Relaxed point defects in AuScO2 (R-3m)

Each is one defect in a periodic cell, named by the atoms that it adds and removes. Nearby atoms may have rearranged, and its site needn't be the most stable one. Unless it was free, the lattice is the bulk crystal's, which may come from another functional.

One Sc vacancy (Au16O32Sc15, charge -3), relaxed in r2SCAN:
63
Lattice="6.4724 -3.7368 -6.0847 0 7.4737 -6.0847 6.4724 3.7368 6.0847" pbc="T T T"
O 6.474 3.735 -10.139
O 6.472 1.891 -8.154
O 4.875 4.66 -8.157
O 8.068 4.66 -8.155
Au 6.47 1.811 -6.116
Au 1.618 4.669 -6.084
Au 4.811 4.695 -6.119
Au 8.133 4.696 -6.117
Au 3.232 7.472 -6.085
Au 6.471 7.472 -6.085
Au 9.712 7.472 -6.085
O 6.472 1.637 -4.127
O 3.22 1.858 -4.055
O 9.725 1.86 -4.055
O 4.653 4.784 -4.133
O 8.292 4.787 -4.132
O 6.473 7.493 -4.055
O 4.839 -0.945 -4.043
O 8.106 -0.945 -4.043
O 1.599 4.665 -4.042
O 11.346 4.665 -4.043
O 3.231 7.492 -4.042
O 9.714 7.492 -4.042
Sc 6.473 -1.848 -3.077
Sc 1.636 6.529 -3.069
Sc 11.31 6.529 -3.072
Sc 1.635 0.943 -3.014
Sc 11.309 0.943 -3.016
Sc 4.899 1.015 -3.04
Sc 8.044 1.015 -3.04
Sc 0 3.736 -3.043
Sc 3.328 3.736 -3.045
Sc 9.615 3.737 -3.044
Sc 4.901 6.456 -3.047
Sc 8.044 6.457 -3.043
Sc 6.472 9.321 -3.01
O 3.23 -0.02 -2.043
O 6.471 -0.02 -2.03
O 9.713 -0.02 -2.043
O 4.651 2.687 -1.954
O 8.292 2.688 -1.954
O 1.598 2.808 -2.044
O 11.345 2.807 -2.045
O 3.22 5.613 -2.031
O 9.724 5.614 -2.031
O 6.471 5.835 -1.956
O 4.838 8.418 -2.044
O 8.105 8.418 -2.043
Au 1.618 2.801 -0.002
Au 4.813 2.775 0.032
Au 8.135 2.776 0.032
Au 11.327 2.801 -0.002
Au 3.237 5.601 -0.001
Au 9.707 5.605 -0.001
Au 6.473 5.659 0.031
Au 4.853 8.404 0
Au 6.473 11.207 0
O 4.876 2.812 2.069
O 8.068 2.813 2.07
O 6.473 5.581 2.068
Sc 3.236 1.868 3.041
Sc 9.708 1.868 3.04
O 6.471 3.737 4.054

One Au vacancy (Au15O32Sc16, charge -1), loosely relaxed in r2SCAN:
63
Lattice="6.4724 -3.7368 -6.0847 0 7.4737 -6.0847 6.4724 3.7368 6.0847" pbc="T T T"
O 6.477 3.739 -10.102
Sc 4.908 2.831 -9.186
Sc 8.044 2.828 -9.186
Sc 6.474 5.55 -9.187
O 6.475 1.847 -8.124
O 4.838 4.68 -8.126
O 8.109 4.679 -8.129
Au 4.858 -0.93 -6.087
Au 6.472 1.863 -6.086
Au 4.846 4.675 -6.088
Au 8.098 4.676 -6.089
O 4.852 -0.932 -4.052
O 8.099 -0.932 -4.05
O 1.619 4.665 -4.055
O 11.333 4.667 -4.054
O 3.242 7.479 -4.052
O 9.711 7.478 -4.053
O 3.231 1.863 -4.04
O 6.476 1.868 -4.042
O 9.718 1.864 -4.04
O 4.858 4.67 -4.044
O 8.094 4.671 -4.045
O 6.475 7.482 -4.042
Sc 3.239 -1.868 -3.042
Sc 4.852 0.926 -3.043
Sc 8.098 0.926 -3.041
Sc 0.003 3.738 -3.044
Sc 3.229 3.736 -3.048
Sc 6.475 3.737 -3.047
Sc 9.722 3.735 -3.047
Sc 4.853 6.547 -3.047
Sc 8.097 6.548 -3.047
O 3.231 5.609 -2.053
O 9.719 5.61 -2.054
O 3.24 -0.004 -2.034
O 6.474 -0.008 -2.049
O 9.708 -0.005 -2.035
O 1.618 2.806 -2.037
O 4.857 2.804 -2.047
O 8.092 2.804 -2.047
O 11.332 2.806 -2.038
O 6.475 5.604 -2.047
O 4.852 8.405 -2.041
O 8.096 8.406 -2.04
Au 3.234 0.002 -0.001
Au 6.471 0 -0.003
Au 9.717 0.002 -0.002
Au 1.62 2.805 -0.001
Au 4.848 2.8 -0.003
Au 8.096 2.798 -0.002
Au 3.238 5.609 -0.003
Au 6.474 5.616 -0.002
Au 9.707 5.608 -0.004
Au 4.861 8.407 -0.005
Au 8.089 8.409 -0.005
O 4.837 2.792 2.036
O 8.114 2.792 2.036
O 6.476 5.627 2.036
Sc 3.239 1.869 3.043
Sc 6.475 1.924 3.089
Sc 4.904 4.643 3.092
Sc 8.045 4.642 3.095
O 6.473 3.735 4.006

One interstitial O atom (Au16O33Sc16, charge -2), loosely relaxed in r2SCAN:
65
Lattice="6.4724 -3.7368 -6.0847 0 7.4737 -6.0847 6.4724 3.7368 6.0847" pbc="T T T"
O 8.092 4.663 -10.544
O 6.098 3.529 -10.161
Sc 6.474 0.038 -9.109
Sc 3.27 5.587 -9.109
Sc 4.836 2.793 -8.853
O 6.538 1.873 -8.1
O 4.889 4.726 -8.098
O 8.092 4.67 -8.138
Au 8.091 -0.695 -6.11
Au 6.5 1.899 -6.051
Au 9.681 1.901 -6.052
Au 8.09 4.674 -6.126
Au 3.44 7.363 -6.107
Au 6.486 7.43 -6.051
Au 12.743 7.364 -6.107
Au 3.216 1.854 -6.043
Au 4.894 4.683 -6.049
Au 11.287 4.683 -6.049
Au 9.697 7.433 -6.05
O 4.847 -0.93 -4.069
O 8.091 -0.512 -4.08
O 1.619 4.661 -4.072
O 8.092 4.671 -4.074
O 3.613 7.266 -4.077
O 3.243 1.871 -4.011
O 6.48 1.878 -3.994
O 9.703 1.878 -3.994
O 4.869 4.673 -3.992
O 11.314 4.674 -3.992
O 6.481 7.461 -3.993
O 9.702 7.46 -3.993
Sc 6.593 -1.94 -3.357
Sc 1.619 6.677 -3.355
Sc 6.475 3.737 -3.091
Sc 9.708 3.736 -3.09
Sc 8.091 6.537 -3.088
Sc 1.618 0.936 -3.005
Sc 4.887 0.913 -3.02
Sc 11.296 0.912 -3.021
Sc 3.235 3.775 -3.023
Sc 6.44 9.325 -3.024
Sc 8.091 0.953 -2.771
Sc 4.874 6.529 -2.768
O 1.617 2.812 -2.051
O 6.444 -0.06 -2.015
O 9.737 -0.06 -2.014
O 3.239 -0.003 -2.05
O 4.859 2.805 -2.04
O 11.323 2.804 -2.04
O 8.091 2.895 -1.992
O 3.171 5.61 -2.016
O 6.554 5.557 -1.99
O 9.628 5.557 -1.991
O 8.091 8.403 -2.039
O 4.819 8.462 -2.014
Au 4.862 2.799 -0.012
Au 8.091 2.832 0.041
Au 11.322 2.8 -0.012
Au 6.493 5.59 0.042
Au 8.091 8.401 -0.013
O 4.864 2.807 2.015
O 8.092 2.799 2.074
O 6.467 5.608 2.074
Sc 3.118 1.798 2.729
O 6.468 3.734 4.036

One interstitial Sc atom (Au16O32Sc17, charge +3), relaxed in r2SCAN:
65
Lattice="6.4724 -3.7368 -6.0847 0 7.4737 -6.0847 6.4724 3.7368 6.0847" pbc="T T T"
O 6.598 3.812 -10.149
Sc 8.091 2.72 -8.834
Sc 6.404 5.646 -8.829
Sc 9.777 5.645 -8.826
O 6.396 1.852 -8.123
O 4.799 4.608 -8.126
O 8.089 4.668 -8.041
Au 8.09 -0.405 -6.178
Au 3.693 7.227 -6.176
Au 12.501 7.236 -6.175
Au 4.934 -0.99 -6.078
Au 6.405 1.919 -6.089
Au 4.85 4.569 -6.092
Au 1.618 4.766 -6.08
Au 8.09 4.674 -5.997
O 8.09 -1.082 -4.058
O 3.224 1.858 -4.079
O 6.473 1.903 -4.065
O 9.709 1.902 -4.066
O 4.882 4.649 -4.066
O 11.301 4.65 -4.067
O 3.114 7.546 -4.061
O 6.504 7.46 -4.067
O 9.679 7.46 -4.065
O 4.944 -0.987 -4.029
O 8.092 4.673 -3.976
O 1.619 4.773 -4.032
Sc 4.851 0.946 -3.122
Sc 8.091 0.961 -3.119
Sc 3.245 3.725 -3.121
Sc 4.878 6.524 -3.126
Sc 11.305 6.524 -3.124
Sc 6.472 3.736 -2.971
Sc 9.711 3.736 -2.972
Sc 8.09 6.54 -2.973
O 3.262 -0.015 -2.097
O 1.618 2.833 -2.104
O 6.496 0.078 -2.038
O 9.684 0.078 -2.037
O 4.818 2.778 -2.039
O 8.091 2.754 -2.044
O 11.362 2.778 -2.04
O 3.314 5.588 -2.039
O 6.428 5.629 -2.046
O 9.753 5.629 -2.048
O 4.911 8.344 -2.042
O 8.091 8.45 -2.04
Au 6.554 0.04 -0.005
Au 9.629 0.039 -0.004
Au 4.774 2.744 0.007
Au 8.093 2.804 -0.019
Au 6.465 5.603 -0.02
Au 9.716 5.603 -0.021
Au 3.306 5.658 -0.005
Au 4.861 8.311 -0.007
Sc 1.624 0.94 0.912
O 8.091 2.819 2.006
O 6.485 5.595 2.007
O 4.764 2.748 2.056
Sc 6.486 1.865 2.965
Sc 9.696 1.866 2.966
Sc 4.857 4.682 2.962
Sc 8.091 4.671 3.019
Sc 6.464 7.464 2.965
O 6.443 3.72 3.987

One interstitial Sc atom (Au16O32Sc17, charge +2, atomic moments summing to 0.8 μB), loosely relaxed in r2SCAN:
65
Lattice="6.4724 -3.7368 -6.0847 0 7.4737 -6.0847 6.4724 3.7368 6.0847" pbc="T T T"
O 6.656 3.796 -10.19
Sc 6.415 5.638 -8.978
Sc 8.103 2.747 -8.699
Sc 9.761 5.622 -8.709
O 4.832 4.604 -8.169
O 6.354 1.847 -8.117
O 7.99 4.728 -7.955
Au 4.011 7.049 -6.261
Au 8.059 -0.571 -6.175
Au 12.593 7.349 -6.172
Au 4.875 -0.956 -6.095
Au 6.395 1.876 -6.082
Au 4.887 4.452 -6.117
Au 1.653 4.84 -6.039
Au 8.043 4.71 -5.938
O 8.143 -1.131 -4.105
O 3.215 1.9 -4.101
O 6.445 1.896 -4.058
O 9.695 1.909 -4.077
O 4.886 4.589 -4.076
O 11.287 4.658 -4.08
O 6.562 7.49 -4.071
O 9.665 7.484 -4.059
O 4.892 -0.954 -4.044
O 1.622 4.821 -3.991
O 8.079 4.683 -3.931
O 3.042 7.578 -3.751
Sc 4.848 6.542 -3.285
Sc 8.079 0.945 -3.165
Sc 11.309 6.543 -3.17
Sc 4.806 0.953 -3.073
Sc 3.235 3.738 -3.104
Sc 9.702 3.741 -2.973
Sc 6.454 3.738 -2.94
Sc 8.081 6.558 -2.934
O 3.149 0.046 -2.185
O 6.521 0.049 -2.079
O 8.087 2.739 -2.061
O 11.349 2.786 -2.055
O 1.586 2.85 -2.114
O 9.763 5.639 -2.061
O 6.39 5.651 -2.08
O 9.668 0.111 -2.03
O 4.802 2.773 -2.008
O 3.351 5.562 -2.032
O 4.947 8.323 -2.036
O 8.091 8.473 -2.001
Au 6.423 5.634 -0.057
Au 6.679 0.077 -0.025
Au 9.648 0.064 0.003
Au 4.734 2.687 0.044
Au 8.066 2.806 -0.038
Au 3.296 5.627 -0.012
Au 9.706 5.62 -0.038
Au 4.881 8.335 -0.016
Sc 1.904 0.757 0.904
O 8.047 2.807 1.982
O 6.438 5.623 1.97
O 4.731 2.722 2.096
Sc 6.453 7.484 2.949
Sc 6.47 1.868 2.989
Sc 9.667 1.902 3.003
Sc 4.835 4.682 2.95
Sc 8.065 4.685 2.952
O 6.415 3.745 3.977

One interstitial Au atom (Au17O32Sc16, charge +1), loosely relaxed in r2SCAN:
65
Lattice="6.4724 -3.7368 -6.0847 0 7.4737 -6.0847 6.4724 3.7368 6.0847" pbc="T T T"
O 6.396 3.674 -10.107
Sc 4.834 2.79 -9.042
O 8.091 4.684 -8.169
O 6.47 1.866 -8.105
O 4.862 4.673 -8.113
Au 8.051 -0.258 -6.075
Au 6.421 1.981 -6.065
Au 9.766 1.978 -6.065
Au 4.938 4.555 -6.074
Au 11.259 4.598 -6.079
Au 8.092 4.683 -6.096
Au 3.736 7.042 -6.076
Au 12.508 7.148 -6.066
Au 9.64 7.465 -6.076
O 4.881 -0.95 -4.083
O 1.619 4.706 -4.079
O 8.08 -0.808 -4.026
O 3.172 1.831 -3.975
O 6.486 1.903 -4.025
O 9.691 1.898 -4.026
O 4.891 4.664 -4.035
O 8.087 4.672 -4.039
O 11.29 4.675 -4.04
O 3.31 7.401 -4.021
O 6.484 7.446 -4.03
O 9.698 7.439 -4.034
Sc 6.464 -1.863 -3.068
Sc 4.857 0.933 -3.09
Sc 3.239 3.741 -3.097
Sc 6.477 3.741 -2.995
Sc 9.701 3.742 -3.008
Sc 1.617 6.528 -3.033
Sc 4.873 6.528 -2.957
Sc 8.089 6.53 -3.006
Sc 8.089 0.959 -2.937
Sc 1.618 0.936 -2.795
O 4.832 2.791 -2.053
O 11.341 2.797 -2.059
O 8.092 8.42 -2.058
O 3.356 -0.096 -2.035
O 6.459 -0.005 -2.026
O 9.719 -0.012 -2.032
O 8.091 2.831 -1.977
O 1.609 2.973 -2.032
O 3.236 5.6 -2.019
O 6.488 5.596 -1.98
O 9.689 5.593 -1.981
O 4.841 8.418 -2.034
Au 6.557 0.009 0.014
Au 4.833 2.782 -0.026
Au 11.34 2.786 -0.03
Au 8.092 8.414 -0.027
Au 1.684 1.012 0.088
Au 8.088 2.852 0.063
Au 6.51 5.578 0.064
Au 9.669 5.574 0.064
O 4.832 2.789 2.003
O 8.085 2.874 2.102
O 6.533 5.565 2.108
Sc 3.239 1.872 3.001
Sc 6.47 1.86 2.988
Sc 9.707 1.859 2.971
Sc 4.848 4.671 2.997
Sc 6.465 7.478 2.974
O 6.352 3.654 4.063

O in place of one Sc atom (Au16O33Sc15, charge -1), loosely relaxed in r2SCAN:
64
Lattice="6.4724 -3.7368 -6.0847 0 7.4737 -6.0847 6.4724 3.7368 6.0847" pbc="T T T"
O 6.488 3.743 -10.162
Sc 6.482 0.002 -9.067
Sc 4.898 2.825 -9.128
Sc 3.245 5.611 -9.069
Sc 9.714 5.601 -9.06
O 8.056 4.647 -8.214
O 6.501 1.903 -8.141
O 4.901 4.674 -8.142
Au 8.177 4.72 -6.204
Au 8.075 -0.945 -6.096
Au 6.467 1.84 -6.105
Au 9.698 1.883 -6.078
Au 4.834 4.672 -6.105
Au 3.219 7.46 -6.092
Au 6.481 7.451 -6.081
O 8.406 4.854 -4.242
O 8.115 -0.923 -4.053
O 6.428 1.662 -4.115
O 3.199 1.845 -4.086
O 4.648 4.735 -4.118
O 11.403 4.696 -4.062
O 9.771 7.524 -4.064
O 4.818 -0.948 -4.039
O 9.672 1.892 -4.02
O 1.587 4.64 -4.042
O 6.475 7.422 -4.024
O 3.266 7.483 -4.048
Sc 8.003 0.944 -3.167
Sc 9.732 3.82 -3.2
Sc 8.179 6.518 -3.194
Sc 6.462 -1.847 -3.099
Sc 4.83 6.441 -3.149
Sc 1.636 6.514 -3.106
Sc 11.295 0.943 -2.996
Sc 4.853 0.996 -3.026
Sc 3.287 3.7 -3.029
Sc 6.468 9.302 -3.011
O 6.71 3.877 -2.422
O 9.751 5.63 -2.079
O 3.18 -0.024 -2.043
O 6.484 0.002 -2.034
O 9.651 0.034 -2.049
O 1.57 2.762 -2.047
O 11.275 2.83 -2.043
O 7.955 3.175 -2.009
O 6.696 5.316 -2.011
O 3.243 5.607 -2.032
O 4.862 8.337 -2.048
O 8.09 8.347 -2.046
O 4.511 2.604 -1.892
Au 9.707 0.061 -0.019
Au 11.283 2.822 0.002
Au 8.024 2.896 0.025
Au 6.493 5.508 0.026
Au 9.717 5.616 -0.037
Au 4.912 8.377 -0.016
Au 8.086 8.358 0
Au 4.74 2.724 0.077
O 8.08 2.748 2.051
O 4.855 2.799 2.109
O 6.418 5.617 2.055
Sc 8.085 4.664 3.017
O 6.461 3.724 4.031
Au 6.475 3.735 6.062

O in place of one Sc atom (Au16O33Sc15, charge -3), loosely relaxed in r2SCAN:
64
Lattice="6.4724 -3.7368 -6.0847 0 7.4737 -6.0847 6.4724 3.7368 6.0847" pbc="T T T"
O 6.502 3.753 -10.131
Sc 9.719 5.612 -9.064
O 6.489 1.903 -8.203
O 4.894 4.675 -8.202
O 8.072 4.665 -8.131
Au 6.517 1.767 -6.187
Au 4.793 4.774 -6.185
Au 4.875 -0.92 -6.103
Au 8.088 -0.925 -6.084
Au 3.24 1.878 -6.09
Au 1.635 4.686 -6.101
Au 8.126 4.696 -6.099
Au 3.228 7.472 -6.083
O 6.594 1.482 -4.234
O 4.576 4.968 -4.235
O 4.868 -0.925 -4.067
O 3.202 1.852 -4.06
O 1.63 4.683 -4.066
O 8.278 4.782 -4.117
O 8.15 -0.963 -4.029
O 9.759 1.864 -4.049
O 11.345 4.679 -4.047
O 3.236 7.54 -4.028
O 6.491 7.524 -4.05
O 9.722 7.489 -4.048
Sc 6.498 -1.831 -3.078
Sc 4.945 1.029 -3.145
Sc 9.628 3.748 -3.051
Sc 3.361 3.77 -3.141
Sc 1.663 6.545 -3.069
Sc 11.326 6.543 -3.076
Sc 1.664 0.962 -2.951
Sc 8.086 1.012 -3.018
Sc 11.334 0.975 -2.968
Sc 4.915 6.499 -3.025
Sc 8.058 6.467 -3.049
Sc 6.509 9.331 -2.961
O 5.279 3.051 -2.64
O 11.37 2.845 -2.053
O 8.148 8.425 -2.051
O 3.258 -0.049 -2.049
O 6.464 0.016 -2.035
O 9.724 0.002 -2.018
O 1.588 2.852 -2.049
O 3.245 5.593 -2.032
O 9.742 5.626 -2.034
O 4.86 8.421 -2.019
O 8.329 2.696 -1.942
O 6.493 5.872 -1.943
O 4.282 2.468 -1.689
Au 0.029 0.021 0.021
Au 6.476 0.031 0
Au 9.72 0.008 0.01
Au 8.138 2.794 0.041
Au 3.259 5.6 0.002
Au 6.486 5.659 0.042
Au 4.867 8.411 0.01
Au 4.736 2.731 0.219
O 8.068 2.838 2.079
O 6.491 5.572 2.079
O 4.916 2.837 2.188
Sc 9.726 1.884 2.995
Sc 6.494 7.484 2.993
O 6.502 3.758 4.085

O in place of one Sc atom (Au16O33Sc15, charge -5), loosely relaxed in r2SCAN:
64
Lattice="6.4724 -3.7368 -6.0847 0 7.4737 -6.0847 6.4724 3.7368 6.0847" pbc="T T T"
O 6.472 3.703 -10.142
Sc 6.471 5.589 -9.092
O 6.472 1.82 -8.179
O 4.883 4.63 -8.19
O 8.058 4.629 -8.191
Au 3.233 7.407 -6.165
Au 9.713 7.412 -6.169
Au 6.47 1.784 -6.137
Au 1.806 4.694 -6.092
Au 4.852 4.698 -6.13
Au 8.091 4.699 -6.131
Au 11.135 4.699 -6.087
Au 6.47 7.426 -6.06
O 4.935 -0.945 -4.112
O 8.008 -0.948 -4.113
O 6.47 1.653 -4.141
O 3.219 1.812 -4.086
O 9.725 1.812 -4.086
O 1.598 4.626 -4.062
O 11.345 4.627 -4.059
O 4.638 4.821 -4.145
O 8.304 4.823 -4.146
O 3.192 7.402 -4.119
O 9.764 7.409 -4.125
O 6.469 7.412 -4.05
Sc 4.9 0.982 -3.054
Sc 8.042 0.983 -3.057
Sc 3.35 3.72 -3.128
Sc 9.592 3.721 -3.129
Sc 1.646 6.499 -3.079
Sc 11.294 6.5 -3.076
Sc 5.013 6.409 -2.768
Sc 7.917 6.403 -2.764
Sc 6.472 9.085 -2.725
O 3.258 -0.07 -2.137
O 9.682 -0.07 -2.14
O 1.577 2.741 -2.104
O 11.364 2.741 -2.104
O 6.467 5.036 -2.114
O 6.471 -0.023 -2.024
O 4.574 2.62 -1.961
O 8.365 2.62 -1.964
O 3.198 5.55 -2.03
O 9.74 5.551 -2.031
O 4.47 8.501 -2.034
O 8.472 8.493 -2.039
O 6.466 7.377 -1.635
Au 1.575 2.757 -0.068
Au 11.368 2.758 -0.068
Au 6.468 5.217 -0.087
Au 4.795 2.682 0.026
Au 8.148 2.682 0.024
Au 3.224 5.558 -0.015
Au 9.719 5.555 -0.016
Au 6.473 11.166 0.005
O 6.471 5.506 1.986
O 4.944 2.734 2.055
O 8.001 2.736 2.055
Sc 3.212 1.833 2.771
Sc 9.731 1.834 2.773
Sc 4.851 4.59 3.029
Sc 8.092 4.591 3.027
Sc 6.472 7.403 2.961
O 6.472 3.678 4.066

O in place of one Sc atom (Au16O33Sc15, charge -4, atomic moments summing to 0.9 μB), loosely relaxed in r2SCAN:
64
Lattice="6.4724 -3.7368 -6.0847 0 7.4737 -6.0847 6.4724 3.7368 6.0847" pbc="T T T"
O 6.471 3.707 -10.142
Sc 6.47 5.589 -9.1
O 6.47 1.829 -8.178
O 4.864 4.635 -8.191
O 8.076 4.635 -8.19
Au 3.241 7.428 -6.152
Au 9.699 7.429 -6.151
Au 6.472 1.779 -6.137
Au 1.771 4.716 -6.086
Au 4.827 4.703 -6.139
Au 8.11 4.703 -6.138
Au 11.171 4.715 -6.086
Au 6.468 7.439 -6.053
O 4.633 4.804 -4.154
O 8.31 4.805 -4.153
O 4.916 -0.955 -4.106
O 8.026 -0.956 -4.105
O 6.472 1.634 -4.142
O 3.22 1.815 -4.085
O 9.724 1.814 -4.084
O 1.601 4.632 -4.058
O 11.342 4.632 -4.058
O 3.226 7.408 -4.1
O 9.716 7.409 -4.099
O 6.47 7.439 -4.029
Sc 4.9 0.98 -3.053
Sc 8.042 0.979 -3.052
Sc 3.34 3.709 -3.109
Sc 9.603 3.709 -3.111
Sc 1.645 6.501 -3.08
Sc 11.297 6.502 -3.079
Sc 4.976 6.407 -2.852
Sc 7.965 6.408 -2.853
Sc 6.471 9.116 -2.726
O 6.468 5.012 -2.175
O 3.247 -0.067 -2.124
O 9.697 -0.068 -2.123
O 1.577 2.742 -2.101
O 11.366 2.741 -2.102
O 6.47 -0.03 -2.016
O 4.594 2.627 -1.957
O 8.349 2.627 -1.958
O 3.208 5.558 -2.03
O 9.732 5.558 -2.031
O 4.566 8.493 -2.041
O 8.376 8.497 -2.041
O 6.474 7.153 -1.555
Au 1.581 2.76 -0.062
Au 11.362 2.761 -0.062
Au 6.471 5.209 -0.145
Au 4.819 2.695 0.027
Au 8.122 2.695 0.027
Au 3.23 5.573 -0.014
Au 9.714 5.573 -0.014
Au 6.471 11.181 0.002
O 6.471 5.514 1.953
O 4.953 2.733 2.056
O 7.988 2.734 2.056
Sc 3.222 1.84 2.809
Sc 9.719 1.842 2.807
Sc 4.853 4.598 3.018
Sc 8.091 4.599 3.019
Sc 6.471 7.412 2.966
O 6.471 3.683 4.062

O in place of one Au atom (Au15O33Sc16, charge -1), loosely relaxed in r2SCAN:
64
Lattice="6.4724 -3.7368 -6.0847 0 7.4737 -6.0847 6.4724 3.7368 6.0847" pbc="T T T"
O 6.475 3.738 -10.093
Sc 4.902 2.832 -9.192
Sc 8.045 2.835 -9.179
Sc 6.475 5.55 -9.179
Sc 9.711 5.609 -9.092
O 6.474 1.847 -8.122
O 4.834 4.684 -8.122
O 8.103 4.679 -8.118
Au 4.861 -0.909 -6.052
Au 3.267 1.89 -6.108
Au 6.473 1.868 -6.084
Au 11.276 4.577 -6.067
Au 1.634 4.665 -6.056
Au 4.848 4.674 -6.085
Au 8.089 4.672 -6.078
Au 9.608 7.472 -6.071
O 8.099 -0.956 -4.077
O 3.315 1.914 -4.064
O 3.221 7.494 -4.078
O 4.854 -0.911 -4.023
O 9.771 1.84 -4.007
O 6.452 1.889 -4.04
O 4.863 4.645 -4.04
O 1.635 4.663 -4.028
O 8.093 4.669 -4.032
O 11.336 4.656 -4.034
O 6.476 7.544 -4.011
O 9.702 7.492 -4.04
Sc 8.091 0.927 -3.122
Sc 4.847 6.546 -3.124
Sc 8.09 6.558 -3.052
Sc 3.233 -1.853 -3.031
Sc 4.883 0.934 -2.966
Sc 0.015 3.731 -3.03
Sc 6.483 3.743 -3.007
Sc 9.724 3.731 -3.034
Sc 3.249 3.763 -2.97
Sc 11.361 0.896 -2.849
Sc 6.445 9.392 -2.82
O 3.231 0.031 -2.066
O 1.643 2.782 -2.07
O 6.468 5.62 -2.051
O 9.712 5.611 -2.06
O 6.493 -0.009 -2.037
O 9.576 -0.003 -2.027
O 4.873 2.816 -1.984
O 8.099 2.79 -2.048
O 11.342 2.818 -2
O 3.239 5.627 -2.039
O 4.788 8.296 -2.024
O 8.108 8.404 -2.002
Au 3.217 0.026 -0.028
Au 6.47 0.034 0.018
Au 1.633 2.777 -0.031
Au 8.093 2.782 -0.001
Au 3.264 5.591 0.019
Au 6.464 5.614 -0.003
Au 4.88 2.821 0.073
O 8.087 2.773 2.04
O 6.446 5.614 2.04
O 4.895 2.823 2.125
Sc 8.16 4.71 2.841
O 6.794 3.875 4.099
O 5.606 3.296 4.725

O in place of one Au atom (Au15O33Sc16, charge -3), loosely relaxed in r2SCAN:
64
Lattice="6.4724 -3.7368 -6.0847 0 7.4737 -6.0847 6.4724 3.7368 6.0847" pbc="T T T"
O 6.473 3.445 -10.045
Sc 4.898 2.786 -9.086
Sc 8.049 2.786 -9.086
Sc 3.24 5.588 -9.026
Sc 9.704 5.589 -9.024
O 4.861 4.661 -8.171
O 8.079 4.663 -8.173
O 6.472 1.726 -8.076
Au 6.472 7.398 -6.175
Au 6.476 1.77 -6.06
Au 4.865 4.658 -6.136
Au 8.081 4.66 -6.137
Au 3.2 7.478 -6.033
Au 9.752 7.481 -6.035
O 6.476 -1.982 -5.541
O 1.656 4.647 -4.05
O 4.847 4.639 -4.083
O 8.1 4.638 -4.083
O 6.473 7.443 -4.11
O 4.602 -0.853 -4.039
O 8.345 -0.851 -4.039
O 6.474 1.822 -4.033
O 3.235 1.856 -4.011
O 9.711 1.859 -4.012
O 11.29 4.646 -4.049
O 3.232 7.465 -4.012
O 9.718 7.464 -4.014
Sc 6.473 -1.973 -3.663
Sc 6.473 3.703 -3.109
Sc 4.852 6.518 -3.099
Sc 8.094 6.519 -3.103
Sc 4.845 0.879 -3.004
Sc 8.102 0.88 -3.003
Sc 3.231 3.704 -2.983
Sc 9.715 3.704 -2.977
O 6.474 -0.091 -2.14
O 1.603 2.795 -2.104
O 11.343 2.792 -2.104
O 6.473 5.574 -2.091
O 3.191 0.008 -1.968
O 9.757 0.009 -1.969
O 4.896 2.794 -2.047
O 8.047 2.794 -2.046
O 3.288 5.59 -2.036
O 9.658 5.592 -2.035
O 4.896 8.347 -2.035
O 8.046 8.347 -2.035
Au 1.877 2.895 -0.06
Au 11.073 2.892 -0.061
Au 4.868 2.787 0.009
Au 8.072 2.787 0.009
Au 3.258 5.593 0.023
Au 6.474 5.582 -0.046
Au 9.692 5.591 0.023
Au 4.865 8.382 0.003
Au 8.078 8.379 0.002
O 6.474 5.58 1.995
O 4.836 2.759 2.055
O 8.11 2.761 2.056
Sc 6.473 1.895 3.045
Sc 6.473 7.449 2.953
Sc 4.906 4.621 3.085
Sc 8.038 4.621 3.094
O 6.47 3.689 3.972

O in place of one Au atom (Au15O33Sc16, charge -2, atomic moments summing to 0.9 μB), relaxed in r2SCAN:
64
Lattice="6.4724 -3.7368 -6.0847 0 7.4737 -6.0847 6.4724 3.7368 6.0847" pbc="T T T"
O 6.473 3.551 -10.119
Sc 6.473 -0.034 -9.093
Sc 4.906 2.803 -9.142
Sc 8.04 2.803 -9.141
Sc 3.223 5.569 -8.985
Sc 9.721 5.57 -8.986
O 4.886 4.664 -8.182
O 8.056 4.665 -8.183
O 6.472 1.794 -8.088
Au 6.475 7.377 -6.178
Au 6.477 1.826 -6.064
Au 4.878 4.65 -6.144
Au 8.074 4.65 -6.145
Au 3.229 7.455 -6.035
Au 9.722 7.455 -6.035
O 6.472 -1.594 -5.578
O 4.86 4.637 -4.09
O 8.085 4.637 -4.089
O 6.472 7.432 -4.11
O 4.592 -0.896 -4.026
O 8.352 -0.895 -4.029
O 3.239 1.837 -4.045
O 6.474 1.821 -4.032
O 9.709 1.838 -4.045
O 1.612 4.632 -4.041
O 11.335 4.631 -4.041
O 3.247 7.462 -4.011
O 9.7 7.46 -4.01
Sc 6.472 -1.921 -3.595
Sc 3.232 3.702 -3.064
Sc 6.472 3.696 -3.084
Sc 9.713 3.703 -3.064
Sc 4.859 6.505 -3.083
Sc 8.085 6.507 -3.082
Sc 4.838 0.881 -3.009
Sc 8.109 0.881 -3.01
O 6.474 -0.112 -2.155
O 1.656 2.781 -2.06
O 11.287 2.781 -2.06
O 3.26 5.571 -2.057
O 6.472 5.562 -2.064
O 9.684 5.572 -2.057
O 3.197 0.004 -1.971
O 9.747 0.004 -1.972
O 4.874 2.787 -2.05
O 8.07 2.788 -2.049
O 4.907 8.336 -2.024
O 8.035 8.337 -2.022
Au 1.991 2.82 -0.013
Au 4.888 2.776 0.003
Au 8.061 2.777 0.004
Au 10.956 2.821 -0.013
Au 3.253 5.585 -0.007
Au 6.475 5.584 -0.013
Au 9.699 5.586 -0.008
Au 4.886 8.358 0.011
Au 8.067 8.356 0.012
O 4.834 2.753 2.05
O 6.473 5.611 2.033
O 8.112 2.753 2.051
Sc 6.472 1.888 3.037
Sc 4.904 4.617 3.087
Sc 8.041 4.618 3.087
O 6.472 3.689 3.973
